Relaxed structures from a DFT study of interstitial H near the interface of HfO2/SiO2 on Si(110)

They can include metastable forms and reference structures, such as a clean host or a free molecule. Learned potentials proposed many of the starting structures, and made any amorphous part.

A periodic cell (H5Hf34O130Si122, charge -1), relaxed in r2SCAN:
291
Lattice="10.8885 0 0 0 11.549 0 -0.6497 0.8591 35.8661" pbc="T T T"
Si 2.4 5.867 0.161
Si 6.705 7.987 0.244
Si 2.562 9.872 0.221
Si 8.027 6.019 0.286
Si 1.176 7.928 0.293
Si 7.873 10.064 0.307
Si 2.585 2.163 0.437
Si 6.765 3.995 0.352
Si 1.247 0.237 0.534
Si 6.471 0.423 0.458
Si 8.102 2.068 0.476
Si 1.096 3.959 0.523
Si 3.921 5.976 2.075
Si 5.301 7.922 2.171
Si 3.882 9.817 2.211
Si 9.317 9.878 2.241
Si 5.353 4.083 2.274
Si 9.336 6.001 2.278
Si 10.719 7.94 2.263
Si 5.176 0.228 2.36
Si 10.774 0.184 2.43
Si 9.432 2.109 2.388
Si 3.922 2.198 2.355
Si 10.687 4.07 2.432
Si 2.582 6.001 4.103
Si 6.612 7.909 4.149
Si 6.63 0.201 4.213
Si 7.984 2.13 4.236
Si 6.658 4.084 4.224
Si 8.003 6.012 4.208
Si 1.181 7.911 4.194
Si 2.565 9.811 4.189
Si 7.989 9.826 4.191
Si 1.239 0.2 4.295
Si 2.537 2.172 4.252
Si 1.198 4.101 4.293
Si 5.274 0.212 6.13
Si 3.926 2.148 6.144
Si 5.28 4.075 6.13
Si 3.905 5.992 6.085
Si 9.353 6.002 6.137
Si 5.274 7.905 6.086
Si 10.735 7.909 6.14
Si 3.928 9.827 6.12
Si 9.349 9.824 6.132
Si 10.716 0.205 6.152
Si 9.359 2.141 6.164
Si 10.716 4.08 6.209
Si 1.216 0.204 8.026
Si 7.981 5.996 8.043
Si 6.6 7.901 8.021
Si 6.622 0.215 8.057
Si 2.567 2.141 8.065
Si 7.992 2.142 8.095
Si 1.201 4.06 8.133
Si 6.628 4.063 8.06
Si 2.571 5.975 8.061
Si 1.219 7.915 8.057
Si 2.578 9.834 8.062
Si 7.967 9.82 8.056
Si 9.404 6.006 9.909
Si 5.238 7.895 9.946
Si 10.686 11.737 9.865
Si 3.883 2.146 10.019
Si 9.392 2.132 10.01
Si 5.301 4.037 10.007
Si 3.906 5.94 10.029
Si -0.147 7.928 9.968
Si 3.901 9.837 10.033
Si 9.338 9.825 9.974
Si 5.262 11.762 9.979
Si -0.171 4.081 10.066
Si 2.352 2.176 11.844
Si 6.843 4.027 11.814
Si 8.08 6.003 11.805
Si 6.691 7.882 11.774
Si 1.107 11.74 11.752
Si 1.234 7.876 11.878
Si 8.023 9.828 11.945
Si 6.659 11.777 11.863
Si 8.103 2.064 11.984
Si 2.535 5.948 11.987
Si 2.511 9.854 11.975
Si 1.014 4.078 12.127
Si 5.355 4.101 13.536
Si 5.137 0.446 13.616
Si 3.811 2.346 13.596
Si 5.371 8.009 13.672
Si -0.14 11.717 13.708
Si 4.054 6.01 13.806
Si 9.271 6.003 13.813
Si -0.079 7.786 13.793
Si 9.484 9.69 13.848
Si 4.089 9.928 13.755
Si 9.211 1.899 14.123
Si 10.431 3.994 14.16
O 1.231 11.859 14.669
H 5.843 0.725 14.868
H 8.276 6.224 14.899
O 6.364 8.332 14.936
O 3.256 2.787 15.119
O 5.606 3.949 15.205
O 0.835 7.801 15.191
O 3.485 5.478 15.293
O 8.755 9.327 15.289
O 8.224 1.477 15.399
O 3.858 9.702 15.38
O 0.249 4.228 15.657
Si 4.078 4.029 15.854
Si 7.268 9.222 15.934
O 6.837 10.784 16.086
Si 1.24 11.537 16.246
O 0.419 10.149 16.379
Si 7.601 0.575 16.63
Si 0.912 8.619 16.58
Si 3.437 9.913 16.908
O 2.688 11.354 16.926
O 0.486 1.152 17.005
Si -0.145 4.498 17.197
O 2.409 8.68 17.194
O 9.389 5.386 17.334
O 7.169 8.478 17.341
O 4.015 3.91 17.437
O 6.506 1.397 17.519
O 8.778 11.643 17.633
O -0.065 8.017 17.685
O 10.393 3.161 18.027
O 1.045 5.253 17.993
O 4.522 9.931 18.103
Si 0.456 1.924 18.406
O 7.032 5.885 18.601
Si 8.618 5.752 18.691
O 1.914 2.309 19.006
Si 6.489 1.792 19.106
O 8.966 7.324 19.154
Hf 6.834 7.93 19.187
Si 10.461 7.998 19.244
O 7.282 3.161 19.314
Hf 3.633 3.699 19.367
Hf 9.096 11.124 19.505
O -0.13 1.004 19.638
Si 1.233 5.534 19.605
O 4.98 2.04 19.741
O 4.757 7.908 19.656
Si 4.214 9.485 19.661
O 2.817 5.567 19.837
O 7.695 9.625 19.852
O 7.24 0.61 19.969
O 0.57 6.976 19.99
O 10.363 9.441 19.966
O 8.976 4.975 20.066
O 2.715 9.797 20.119
O 0.556 4.35 20.465
O 5.008 4.779 20.481
Hf 6.979 4.535 20.715
O 5.219 10.129 20.743
O 6.701 6.704 20.98
Hf 1.582 1.456 21.088
O 2.981 2.942 21.146
Hf 4.472 6.634 21.413
O 9.013 11.29 21.536
Hf 6.894 10.766 21.625
O 3.152 12.012 21.764
Hf 10.077 4.66 21.917
Hf 4.574 2.07 22.001
O 6.367 3.043 22.035
O 3.065 7.959 22.005
O 0.695 11.181 22.004
O 9.538 7.434 22.081
Hf 2.473 9.988 22.145
Hf 9.977 9.431 22.25
O 8.056 5.016 22.513
O 7.765 9.181 22.539
O 9.444 2.879 22.677
O 5.642 11.989 22.653
O 1.003 2.137 22.846
O 3.387 5.564 22.778
Hf 7.721 7.116 22.798
O 0.514 5.538 22.972
O 0.931 8.774 22.964
O 5.587 7.395 23.054
Hf 10.101 0.868 23.27
Hf 1.773 6.967 23.454
O 3.749 2.868 23.72
Hf 7.557 2.93 23.747
O 3.788 10.033 23.732
O 8.211 1.013 23.891
O 9.712 10.468 23.907
O 5.985 4.666 24.402
Hf 4.018 4.81 24.511
Hf 4.88 8.504 24.589
O 6.318 10.092 24.623
O 8.336 6.753 24.732
Hf 5.004 11.662 24.655
O 6.03 1.881 24.805
Hf 1.903 2.265 24.757
O 3.325 7.115 24.822
O 0.18 1.12 25.034
O 2.051 4.251 25.22
O 3.156 0.762 25.28
O 0.671 6.778 25.345
Hf 8.251 10.472 25.54
O 7.966 3.528 25.628
O 5.85 7.066 25.91
Hf 7.146 5.449 25.999
Hf 9.799 7.326 26.115
O 9.752 9.221 26.056
O 4.464 9.242 26.535
O 8.869 12.008 26.527
O 3.877 5.338 26.589
O 5.323 11.791 26.693
Hf 6.456 2.32 26.767
Hf 1.746 5.624 26.775
O 1.611 2.049 26.896
O 7.32 9.738 27.148
Hf -0.096 12.059 27.083
O 4.433 2.551 27.276
O 8.592 6.113 27.301
Hf 4.39 7.355 27.326
Hf 3.285 0.792 27.434
O 6.243 4.276 27.371
O 1.733 10.845 27.372
O 0.148 4.65 27.566
O 2.387 7.503 27.559
O -0.159 7.421 27.977
Hf 5.67 10.047 28.076
Hf 1.12 9.029 28.234
Hf 4.439 4.258 28.416
O -0.399 1.742 28.526
O 2.477 4.569 28.477
O -0.484 10.437 28.508
O 6.949 1.761 28.551
Hf 1.069 3.04 28.721
O 4.997 6.162 28.885
Hf 9.804 5.688 28.969
O 4.269 11.441 29.031
O 2.633 1.836 29.299
O 8.193 11.43 29.744
O 8.282 4.689 29.752
Si 9.585 10.65 29.895
Si 7.394 1.255 30
O 6.166 9.477 29.987
O 0.21 4.342 30.135
O 1.646 8.968 30.065
O 4.727 3.346 30.29
Hf 5.451 7.472 30.38
O 9.128 9.216 30.401
H 6.916 9.891 30.427
Hf 4.158 1.179 30.579
O 9.912 6.791 30.621
O 8.375 2.295 30.725
O 6.084 0.968 30.9
O -0.325 11.429 30.924
O 7.343 7.29 30.954
Si 8.178 3.853 31.121
Si 8.827 7.837 31.177
O 3.962 8.433 31.238
Si 2.395 8.513 31.444
O 4.856 5.753 31.505
Si 5.198 4.219 31.647
O 0.43 2.339 31.667
Si 0.066 3.928 31.711
O 6.787 4.016 31.915
O 1.802 7.081 31.921
Si -0.155 0.899 32.15
O 9.419 4.18 32.149
O 3.36 11.845 32.151
O 2.035 9.562 32.624
O 1.141 4.676 32.662
O 8.979 8.271 32.741
O 4.406 3.297 32.779
O 9.32 1.073 32.919
Si 2.345 11.059 33.13
Si 1.32 6.214 33.169
O 0.934 11.848 33.175
O -0.142 6.625 33.704
Si 9.592 7.668 34.076
Si 4.346 3.163 34.391
Si 8.959 1.156 34.477
O 2.307 6.418 34.472
O 2.812 10.929 34.702
O 5.033 1.781 34.937
O 8.134 2.504 34.878
O 2.807 3.128 34.901
O 8.454 6.879 34.915
H 5.145 8.797 34.927
O 8.164 11.341 34.875
O 5.094 4.494 34.968
O 10.252 8.853 34.976
O -0.538 1.274 35.252
H -0.51 4.631 35.263

A periodic cell (H5Hf34O130Si122, charge -1), relaxed in r2SCAN:
291
Lattice="10.8885 0 0 0 11.549 0 -0.6497 0.8591 35.8661" pbc="T T T"
Si 2.391 5.877 0.155
Si 6.708 7.961 0.233
Si 2.565 9.861 0.232
Si 6.757 3.962 0.348
Si 8.023 5.987 0.303
Si 1.157 7.929 0.3
Si 7.879 10.039 0.276
Si 2.566 2.148 0.433
Si 1.234 0.219 0.529
Si 6.477 0.388 0.47
Si 8.103 2.041 0.459
Si 1.094 3.96 0.505
Si 3.916 5.967 2.069
Si 5.304 7.906 2.165
Si 3.882 9.8 2.219
Si 9.315 9.864 2.225
Si 3.913 2.178 2.349
Si 5.341 4.065 2.267
Si 9.329 5.984 2.292
Si 10.711 7.926 2.271
Si 5.176 0.21 2.367
Si 10.775 0.167 2.432
Si 9.434 2.092 2.373
Si 10.686 4.056 2.42
Si 2.58 5.987 4.1
Si 6.611 7.896 4.147
Si 6.63 0.189 4.217
Si 7.984 2.117 4.225
Si 6.652 4.068 4.218
Si 7.997 5.996 4.218
Si 1.179 7.896 4.197
Si 2.564 9.795 4.194
Si 7.988 9.813 4.18
Si 1.238 0.183 4.298
Si 2.535 2.155 4.251
Si 1.197 4.086 4.285
Si 5.274 0.2 6.133
Si 3.924 2.135 6.143
Si 5.278 4.061 6.127
Si 3.904 5.979 6.082
Si 9.351 5.987 6.142
Si 5.273 7.892 6.085
Si 10.732 7.895 6.141
Si 3.928 9.813 6.124
Si 9.347 9.811 6.125
Si 10.713 0.192 6.152
Si 9.357 2.128 6.158
Si 10.716 4.066 6.204
Si 1.215 0.192 8.026
Si 7.98 5.983 8.046
Si 6.599 7.888 8.021
Si 6.622 0.203 8.058
Si 2.566 2.128 8.065
Si 7.992 2.129 8.092
Si 1.2 4.048 8.129
Si 6.627 4.051 8.057
Si 2.571 5.963 8.059
Si 1.218 7.903 8.058
Si 2.577 9.822 8.065
Si 7.966 9.808 8.052
Si 9.403 5.995 9.912
Si 5.238 7.884 9.947
Si 10.686 11.726 9.865
Si 3.883 2.135 10.018
Si 9.392 2.121 10.007
Si 5.301 4.025 10.005
Si 3.906 5.929 10.028
Si -0.147 7.918 9.968
Si 3.901 9.825 10.035
Si 9.337 9.814 9.972
Si 5.262 11.751 9.98
Si -0.171 4.07 10.064
Si 2.352 2.166 11.844
Si 6.844 4.016 11.812
Si 8.08 5.993 11.807
Si 6.691 7.872 11.777
Si 1.107 11.729 11.752
Si 1.233 7.867 11.879
Si 8.024 9.818 11.944
Si 6.66 11.767 11.863
Si 8.104 2.053 11.983
Si 2.535 5.938 11.986
Si 2.512 9.844 11.978
Si 1.014 4.068 12.126
Si 5.355 4.091 13.532
Si 5.139 0.437 13.616
Si 3.812 2.337 13.594
Si 5.373 8.001 13.678
Si -0.137 11.707 13.709
Si 4.056 6.002 13.804
Si 9.272 5.994 13.815
Si -0.079 7.778 13.794
Si 9.485 9.682 13.85
Si 4.091 9.92 13.758
Si 9.213 1.89 14.123
Si 10.431 3.986 14.16
O 1.235 11.848 14.669
H 5.845 0.717 14.868
H 8.277 6.215 14.902
O 6.364 8.324 14.943
O 3.258 2.778 15.117
O 5.608 3.94 15.2
O 0.84 7.794 15.19
O 3.486 5.468 15.29
O 8.753 9.323 15.29
O 8.226 1.468 15.399
O 3.862 9.697 15.384
O 0.247 4.22 15.657
Si 4.08 4.021 15.851
Si 7.268 9.216 15.941
O 6.836 10.779 16.092
Si 1.244 11.529 16.246
O 0.423 10.141 16.38
Si 7.604 0.569 16.633
Si 0.917 8.612 16.58
Si 3.442 9.906 16.913
O 2.69 11.346 16.93
O 0.489 1.146 17.001
Si -0.147 4.49 17.198
O 2.413 8.673 17.196
O 9.385 5.374 17.338
O 7.175 8.474 17.349
O 4.021 3.903 17.433
O 6.515 1.398 17.523
O 8.781 11.635 17.634
O -0.061 8.009 17.682
O 10.393 3.152 18.028
O 1.041 5.248 17.992
O 4.528 9.924 18.108
Si 0.459 1.916 18.403
O 7.035 5.877 18.612
Si 8.622 5.743 18.698
O 1.918 2.305 19.002
Si 6.497 1.789 19.112
O 8.973 7.316 19.156
Hf 6.841 7.921 19.196
Si 10.468 7.99 19.242
O 7.294 3.155 19.329
Hf 3.641 3.703 19.365
Hf 9.096 11.118 19.507
O -0.126 0.996 19.635
Si 1.236 5.528 19.604
O 4.989 2.043 19.744
O 4.769 7.902 19.664
Si 4.223 9.478 19.667
O 2.821 5.56 19.826
O 7.699 9.616 19.866
O 7.241 0.601 19.973
O 0.579 6.972 19.99
O 10.368 9.434 19.965
O 8.982 4.971 20.076
O 2.723 9.789 20.119
O 0.559 4.349 20.469
O 5.017 4.776 20.488
Hf 6.987 4.533 20.729
O 5.224 10.122 20.757
O 6.714 6.704 20.993
Hf 1.592 1.454 21.079
O 2.983 2.946 21.139
Hf 4.492 6.633 21.436
O 9.016 11.285 21.536
Hf 6.899 10.76 21.639
O 3.162 12.016 21.764
Hf 10.084 4.655 21.927
Hf 4.578 2.086 21.997
O 3.08 7.955 22.014
O 0.705 11.185 21.994
O 6.378 3.047 22.054
O 9.547 7.422 22.09
Hf 2.479 9.987 22.141
Hf 9.984 9.417 22.24
O 8.066 5.014 22.529
O 7.779 9.176 22.555
O 5.645 12.005 22.648
O 9.444 2.87 22.686
O 1.009 2.144 22.835
O 3.397 5.55 22.772
Hf 7.729 7.108 22.822
O 0.524 5.524 22.986
O 0.939 8.769 22.95
O 5.601 7.358 23.086
Hf 10.12 0.866 23.257
Hf 1.778 6.961 23.453
O 3.764 2.872 23.721
O 3.786 10.029 23.729
Hf 7.567 2.918 23.768
O 8.226 0.986 23.898
O 9.745 10.466 23.891
O 6 4.651 24.439
Hf 4.032 4.829 24.521
Hf 4.878 8.511 24.618
O 6.31 10.113 24.596
Hf 4.982 11.668 24.629
Hf 1.903 2.279 24.747
O 6.057 1.864 24.826
O 8.345 6.752 24.758
O 3.325 7.076 24.816
O 0.183 1.128 25.026
O 2.073 4.266 25.224
O 3.137 0.774 25.266
O 0.657 6.805 25.354
Hf 8.268 10.516 25.485
O 7.983 3.513 25.651
Hf 7.158 5.437 26.034
O 5.868 7.048 25.955
Hf 9.796 7.373 26.138
O 9.772 9.268 26.053
O 4.445 9.2 26.491
O 8.867 12.036 26.523
O 3.896 5.367 26.611
O 5.279 11.8 26.672
Hf 6.474 2.299 26.782
Hf 1.746 5.643 26.765
O 1.596 2.077 26.893
O 7.339 9.766 27.078
Hf -0.105 12.076 27.084
O 4.435 2.562 27.213
O 8.586 6.156 27.328
O 1.748 10.861 27.349
Hf 3.259 0.824 27.431
O 6.274 4.24 27.423
Hf 4.408 7.347 27.371
O 0.134 4.704 27.573
O 2.39 7.503 27.554
O -0.17 7.484 28.016
Hf 5.758 10.234 28.067
Hf 1.157 9.06 28.238
Hf 4.411 4.212 28.415
O 6.858 1.52 28.535
O -0.405 1.773 28.518
O 2.462 4.594 28.468
O -0.418 10.478 28.547
Hf 1.047 3.083 28.719
O 5.085 8.499 28.872
Hf 9.784 5.759 28.995
O 4.958 6.075 28.965
O 4.225 11.488 29.034
O 2.653 1.922 29.29
O 8.217 4.821 29.788
H 6.453 10.3 29.766
O 8.417 11.575 29.89
Si 7.382 1.223 30.033
O 1.82 9.002 30.033
Si 9.739 10.733 29.98
O 0.175 4.396 30.133
O 4.741 3.361 30.308
O 9.353 9.308 30.546
Hf 4.169 1.19 30.593
O 8.292 2.403 30.643
Hf 5.363 7.323 30.551
O 9.795 6.837 30.668
O 7.255 7.615 30.88
O 6.082 1.032 30.976
O -0.085 11.481 30.957
Si 8.145 3.924 31.12
Si 8.791 7.97 31.209
O 4.039 8.478 31.437
Si 2.446 8.58 31.48
O 4.778 5.699 31.646
O 0.458 2.413 31.684
Si 0.049 3.987 31.712
Si 5.184 4.165 31.697
O 1.822 7.142 31.905
O 6.777 4.086 31.966
O 9.399 4.209 32.149
Si -0.066 0.96 32.185
O 3.386 11.851 32.17
O 1.132 4.745 32.645
O 1.98 9.631 32.617
O 4.405 3.21 32.793
O 8.838 8.261 32.811
O 9.367 1.085 32.895
Si 1.32 6.278 33.153
Si 2.367 11.099 33.164
O 1.004 11.969 33.266
O -0.143 6.701 33.665
Si 9.559 7.68 34.099
Si 8.945 1.14 34.445
Si 4.335 3.114 34.41
O 2.301 6.462 34.461
O 2.842 10.901 34.727
O 8.117 2.487 34.846
O 8.131 11.328 34.819
O 2.792 3.105 34.898
H 5.145 8.763 34.919
O 5.012 1.736 34.963
O 5.089 4.453 34.96
O 8.491 6.827 34.966
O 10.216 8.87 34.997
H -0.504 4.64 35.236
O -0.587 1.234 35.282

A periodic cell (H5Hf34O130Si122, charge +1), relaxed in r2SCAN:
291
Lattice="10.8885 0 0 0 11.549 0 -0.6497 0.8591 35.8661" pbc="T T T"
Si 2.399 5.894 0.166
Si 6.735 7.976 0.245
Si 2.549 9.878 0.25
Si 8.017 5.982 0.348
Si 1.159 7.937 0.32
Si 7.917 10.051 0.298
Si 6.754 3.961 0.368
Si 1.24 0.251 0.536
Si 6.502 0.388 0.485
Si 8.114 2.054 0.487
Si 2.588 2.164 0.457
Si 1.111 3.972 0.518
Si 3.932 5.981 2.072
Si 5.319 7.92 2.17
Si 3.894 9.81 2.219
Si 9.324 9.874 2.249
Si 5.347 4.074 2.28
Si 9.337 5.992 2.319
Si 10.714 7.935 2.287
Si 5.192 0.217 2.374
Si 10.771 0.184 2.428
Si 9.439 2.111 2.397
Si 3.931 2.186 2.367
Si 10.699 4.07 2.432
Si 2.593 6 4.107
Si 6.641 0.2 4.23
Si 7.991 2.131 4.246
Si 6.661 4.082 4.231
Si 8.005 6.008 4.24
Si 1.193 7.907 4.207
Si 6.62 7.908 4.16
Si 2.575 9.807 4.197
Si 7.996 9.824 4.2
Si 1.248 0.195 4.292
Si 2.546 2.165 4.263
Si 1.212 4.098 4.295
Si 5.285 0.212 6.144
Si 5.288 4.073 6.139
Si 3.918 5.991 6.09
Si 5.283 7.905 6.097
Si 3.939 9.827 6.13
Si 9.362 9.823 6.138
Si 10.727 0.203 6.154
Si 3.936 2.146 6.155
Si 9.373 2.14 6.171
Si 10.73 4.078 6.215
Si 9.367 6 6.159
Si 10.746 7.907 6.152
Si 1.23 0.204 8.03
Si 6.614 7.901 8.033
Si 6.638 0.216 8.066
Si 2.578 2.141 8.076
Si 8.007 2.142 8.104
Si 1.216 4.061 8.14
Si 6.643 4.063 8.067
Si 2.585 5.975 8.067
Si 7.994 5.996 8.06
Si 1.235 7.915 8.067
Si 2.591 9.835 8.072
Si 7.98 9.82 8.063
Si 9.419 6.009 9.926
Si 10.702 11.738 9.872
Si 3.9 2.147 10.027
Si 9.411 2.134 10.017
Si 5.317 4.037 10.014
Si 3.924 5.942 10.034
Si -0.131 7.931 9.977
Si 5.255 7.896 9.961
Si 3.92 9.838 10.04
Si 9.355 9.826 9.979
Si 5.279 11.764 9.988
Si -0.157 4.084 10.074
Si 6.863 4.03 11.82
Si 8.097 6.006 11.822
Si 6.706 7.886 11.795
Si 1.129 11.74 11.756
Si 2.371 2.178 11.854
Si 1.253 7.882 11.887
Si 8.04 9.83 11.949
Si 6.681 11.782 11.868
Si 8.123 2.067 11.993
Si 2.55 5.951 11.99
Si 2.533 9.857 11.983
Si 1.035 4.08 12.133
Si 5.374 4.106 13.539
Si 5.164 0.454 13.622
Si 3.831 2.349 13.604
Si 5.383 8.011 13.695
Si -0.116 11.71 13.712
Si 4.068 6.014 13.807
Si 9.294 6.004 13.829
Si -0.059 7.789 13.801
Si 9.5 9.69 13.85
Si 4.111 9.939 13.765
Si 9.243 1.901 14.127
Si 10.459 3.998 14.168
O 1.254 11.834 14.685
H 5.874 0.742 14.872
H 8.306 6.224 14.924
O 6.357 8.316 14.988
O 3.278 2.785 15.137
O 5.629 3.96 15.214
O 0.859 7.81 15.205
O 3.496 5.484 15.3
O 8.761 9.34 15.296
O 8.259 1.474 15.417
O 3.866 9.739 15.397
O 0.278 4.234 15.677
Si 4.098 4.039 15.843
Si 7.279 9.228 15.94
O 6.837 10.785 16.113
Si 1.25 11.531 16.259
O 0.427 10.148 16.428
Si 7.614 0.577 16.624
Si 0.94 8.621 16.591
Si 3.453 9.93 16.923
O 0.48 1.154 17.003
O 2.686 11.362 16.976
Si -0.11 4.506 17.209
O 2.435 8.687 17.217
O 4.041 3.932 17.439
O 9.429 5.4 17.37
O 7.208 8.506 17.376
O 6.536 1.411 17.533
O -0.029 8.002 17.704
O 8.775 11.628 17.654
O 1.085 5.243 18.03
O 10.413 3.177 18.055
O 4.545 9.944 18.126
Si 0.462 1.924 18.396
Si 8.658 5.752 18.722
O 7.064 5.871 18.662
O 1.927 2.302 19.006
Si 6.518 1.79 19.113
O 8.99 7.328 19.185
Hf 6.863 7.927 19.188
Hf 3.637 3.719 19.337
Si 10.491 7.999 19.252
O 7.322 3.146 19.368
Hf 9.116 11.121 19.502
O -0.121 1.007 19.642
Si 1.259 5.549 19.634
O 5.001 2.057 19.744
O 4.781 7.906 19.671
Si 4.237 9.485 19.669
O 2.849 5.594 19.875
O 7.712 9.602 19.943
O 7.249 0.594 19.988
O 0.59 6.984 20.028
O 10.381 9.438 19.988
O 9.009 4.98 20.106
O 2.731 9.785 20.125
O 0.592 4.368 20.509
O 5.024 4.759 20.503
Hf 7.004 4.545 20.732
O 5.219 10.114 20.792
O 6.696 6.713 21.033
Hf 1.609 1.46 21.051
O 2.981 2.959 21.134
Hf 4.479 6.622 21.393
O 9.037 11.279 21.549
Hf 6.915 10.756 21.637
O 3.173 12.027 21.783
Hf 4.59 2.107 21.934
Hf 10.095 4.649 21.94
O 3.088 7.952 22.037
O 0.72 11.2 21.986
O 6.386 3.058 22.078
O 9.526 7.437 22.109
Hf 2.469 9.99 22.122
Hf 9.985 9.419 22.245
O 8.071 5.017 22.539
O 5.65 12.031 22.626
O 9.425 2.866 22.71
O 7.806 9.219 22.689
O 0.994 2.169 22.801
O 3.398 5.561 22.794
Hf 7.724 7.101 22.837
O 0.937 8.766 22.943
O 0.506 5.546 23.023
O 5.596 7.375 23.119
Hf 10.125 0.872 23.2
Hf 1.78 6.972 23.458
O 3.772 2.865 23.718
O 8.194 0.928 23.844
Hf 7.566 2.884 23.764
O 3.744 10.014 23.755
O 9.837 10.504 23.912
O 5.995 4.639 24.46
Hf 4.026 4.805 24.505
Hf 4.893 11.688 24.526
Hf 4.849 8.491 24.596
O 6.225 10.138 24.606
Hf 1.873 2.306 24.704
O 8.332 6.639 24.778
O 6.059 1.842 24.869
O 3.315 7.097 24.865
O 0.143 1.195 24.999
O 3.057 0.775 25.224
O 2.093 4.281 25.244
Hf 8.234 10.529 25.326
O 0.672 6.814 25.392
O 7.966 3.466 25.676
Hf 7.133 5.386 26.032
O 5.873 7.062 25.998
O 9.616 9.163 25.961
Hf 9.766 7.3 26.135
O 8.828 12.024 26.428
O 3.937 5.378 26.645
O 4.473 9.213 26.577
O 5.127 11.762 26.578
Hf 6.494 2.231 26.785
Hf 1.771 5.659 26.77
O 1.587 2.075 26.866
O 7.336 9.881 27.039
Hf -0.165 12.084 27.002
O 4.452 2.491 27.282
O 1.673 10.832 27.326
Hf 3.187 0.781 27.386
O 8.539 6.114 27.37
Hf 4.456 7.344 27.422
O 6.287 4.167 27.475
O 0.13 4.714 27.558
O 2.426 7.516 27.601
Hf 5.692 10.273 27.859
O -0.203 7.457 28.047
Hf 1.111 9.029 28.229
O 6.814 1.103 28.431
O -0.487 1.804 28.406
Hf 4.405 4.165 28.399
O 2.458 4.534 28.444
O 10.351 10.447 28.472
Hf 1.021 3.046 28.677
O 5.389 8.525 28.898
Hf 9.744 5.656 28.968
O 4.891 6.079 29.029
O 4.197 11.406 29.005
O 2.579 1.832 29.268
O 8.251 4.553 29.719
Si 9.69 10.67 29.93
Si 7.304 0.936 29.967
O 1.798 9.009 30.021
O 8.098 11.039 29.958
O 0.2 4.348 30.131
O 4.714 3.296 30.3
H 7.244 9.15 30.401
O 8.315 2.078 30.463
Hf 4.067 1.132 30.56
Hf 5.414 7.244 30.553
O 9.523 6.71 30.673
O 7.332 8.242 30.747
O 9.781 9.257 30.689
O -0.308 11.704 30.759
O 5.996 0.811 30.89
Si 8.199 3.601 31.019
Si 8.949 8.039 31.285
O 4.005 8.288 31.294
Si 2.406 8.477 31.434
O 0.574 2.352 31.727
Si 0.092 3.9 31.708
Si 5.285 4.006 31.699
O 5.165 5.61 31.663
O 1.768 7.046 31.829
O 6.847 3.688 31.888
Si -0.132 0.946 32.145
O 9.407 3.955 32.062
O 3.294 11.791 32.117
O 2.098 9.485 32.638
O 1.098 4.709 32.667
O 4.41 3.182 32.8
O 9.325 1.122 32.879
O 8.746 8.22 32.86
Si 1.276 6.251 33.149
Si 2.318 11.005 33.144
O 0.865 11.703 33.113
O -0.209 6.698 33.557
Si 9.54 7.65 34.151
Si 4.351 3.103 34.436
O 2.254 6.495 34.429
Si 8.985 1.174 34.465
O 2.781 10.923 34.699
O 8.157 2.511 34.879
O 2.806 3.103 34.904
O 5.115 4.449 34.943
H 5.185 8.777 34.917
O 8.205 11.349 34.856
O 5.037 1.725 34.962
O 8.49 6.785 34.999
O 10.231 8.848 34.982
O -0.478 1.29 35.179
H -0.469 4.659 35.231
